Relaxed surfaces of CsRhTe2 (P63/mmc)

Miller indices refer to the conventional cell with roughly a = 4.1 Å, c = 16.4 Å. A slab's termination, or an adsorbate's site, needn't be the most stable one. Unless it was free, the lattice is the bulk crystal's, which may come from another functional.

A (0001) slab (4 Cs, 4 Rh and 8 Te atoms), relaxed in r2SCAN+rVV10:
16
Lattice="4.1355 0 0 0 7.1629 0 0 0 32.7727" pbc="T T F"
Cs 2.068 5.933 8.555
Te 2.068 1.275 10.974
Te 0 4.707 11.071
Rh 0 0.01 12.23
Rh 2.068 3.579 12.353
Te 2.068 6.025 13.534
Te 0 2.339 13.573
Cs 0 4.782 16.29
Cs 2.068 1.2 16.483
Te 0 2.444 19.238
Te 2.068 5.92 19.2
Rh 0 7.161 20.42
Rh 2.068 3.592 20.543
Te 2.068 1.125 21.702
Te 0 4.856 21.799
Cs 0 2.351 24.218

A (0001) slab (2 Cs, 2 Rh and 4 Te atoms), relaxed in r2SCAN+rVV10 with the first 3 atoms held:
8
Lattice="4.1355 0 0 -2.0677 3.5814 0 0 0 29.9419" pbc="T T F"
Rh 0 0 12.288
Te 0 2.388 13.556
Cs 2.068 1.194 16.386
Cs 0 2.388 8.369
Te 2.068 1.194 11.036
Te 0 2.388 19.139
Rh 0 0 20.355
Te 2.068 1.194 21.612

A (10-12) slab (8 Cs, 8 Rh and 16 Te atoms), relaxed in r2SCAN+rVV10:
32
Lattice="4.1355 0 0 0 17.8893 0 0 0 29.4283" pbc="T T F"
Te 0 13.311 8.37
Cs 0 9.556 8.685
Te 2.068 6.201 9.257
Cs 0 17.626 9.596
Rh 0 4.63 9.98
Rh 2.068 13.698 10.015
Te 2.068 2.958 10.407
Te 2.068 11.573 11.46
Te 0 14.396 11.556
Cs 2.068 8.003 12.424
Te 0 4.845 12.512
Rh 2.068 3.268 13.128
Rh 0 12.148 13.094
Te 0 1.601 13.596
Cs 2.068 16.491 13.666
Te 0 10.037 14.735
Te 2.068 12.836 14.693
Te 2.068 3.383 15.832
Cs 0 6.382 15.763
Rh 0 1.715 16.3
Rh 2.068 10.724 16.335
Te 2.068 0.138 16.916
Cs 0 14.869 17.005
Te 2.068 8.476 17.872
Te 0 11.299 17.969
Te 0 2.025 19.022
Rh 2.068 0.353 19.448
Rh 0 9.174 19.413
Cs 2.068 5.246 19.832
Te 0 16.671 20.172
Cs 2.068 13.317 20.743
Te 2.068 9.561 21.058

A (10-10) slab (6 Cs, 6 Rh and 12 Te atoms), relaxed in r2SCAN+rVV10 with the first 8 atoms held:
24
Lattice="4.1355 0 0 0 16.3927 0 0 0 28.3182" pbc="T T F"
Cs 2.068 4.098 12.965
Te 2.068 9.464 12.965
Te 2.068 15.125 12.965
Rh 0 0 14.159
Rh 0 8.196 14.159
Te 2.068 1.267 15.353
Te 2.068 6.929 15.353
Cs 2.068 12.294 15.353
Cs 2.068 12.294 7.868
Te 0 9.476 9.351
Te 0 15.113 9.351
Rh 2.068 8.368 10.679
Rh 2.068 16.221 10.679
Te 0 1.183 11.698
Te 0 7.013 11.698
Cs 0 12.294 11.69
Cs 0 4.098 16.628
Te 0 9.38 16.621
Te 0 15.209 16.621
Rh 2.068 0.172 17.639
Rh 2.068 8.024 17.639
Te 0 1.28 18.967
Te 0 6.917 18.967
Cs 2.068 4.098 20.45

A (10-13) slab (16 Cs, 16 Rh and 32 Te atoms), relaxed in r2SCAN+rVV10 with the first 18 atoms held:
64
Lattice="8.271 0 0 2.0677 19.6 0 0 0 28.4697" pbc="T T F"
Rh 2.068 11.747 12.987
Rh 6.203 11.747 12.987
Te 4.135 2.68 14.181
Te 8.271 2.68 14.181
Cs 4.135 15.829 14.235
Cs 8.271 15.829 14.235
Te 2.068 9.378 14.289
Te 6.203 9.378 14.289
Rh 2.068 0.965 14.484
Rh 6.203 0.965 14.484
Cs 2.068 5.702 14.734
Cs 6.203 5.702 14.734
Te 4.135 12.152 14.68
Te 8.271 12.152 14.68
Te 2.068 18.851 14.788
Te 6.203 18.851 14.788
Rh 4.135 9.784 15.982
Rh 8.271 9.784 15.982
Cs 2.261 0.427 7.719
Cs 6.169 12.058 8.02
Cs 2.096 9.473 8.089
Te 4.215 6.515 8.191
Te 8.306 6.501 8.177
Te 7.613 15.649 8.461
Te 4.706 15.729 8.516
Rh 2.125 4.871 8.711
Rh 6.261 4.877 8.725
Te 4.222 3.187 8.83
Te 8.304 3.167 8.835
Rh 4.106 13.887 10.28
Rh 8.266 13.886 10.267
Cs 1.965 17.664 10.46
Te 2.106 4.572 11.228
Te 6.208 4.564 11.244
Te 4.098 11.45 11.229
Te 8.305 11.444 11.223
Cs 6.236 17.906 11.211
Rh 4.155 2.881 11.534
Rh 8.289 2.928 11.545
Cs 4.177 7.786 11.562
Cs 8.237 7.757 11.552
Te 6.191 14.048 11.684
Te 2.044 14.084 11.734
Te 2.035 1.152 11.768
Te 6.26 1.17 11.787
Te 2.115 0.629 17.198
Te 6.151 0.627 17.211
Te 4.136 7.433 17.212
Te 8.266 7.468 17.267
Rh 6.201 18.494 17.295
Rh 2.066 18.561 17.313
Cs 2.071 13.736 17.579
Cs 6.197 13.794 17.589
Te 2.095 10.068 17.732
Te 6.176 10.091 17.732
Te 4.109 16.867 17.753
Te 8.293 16.863 17.751
Cs 8.265 3.468 17.882
Rh 2.081 7.625 18.66
Rh 6.186 7.645 18.665
Cs 4.13 3.697 18.812
Te 1.429 5.876 20.472
Te 6.823 5.88 20.465
Cs 8.272 9.385 20.993
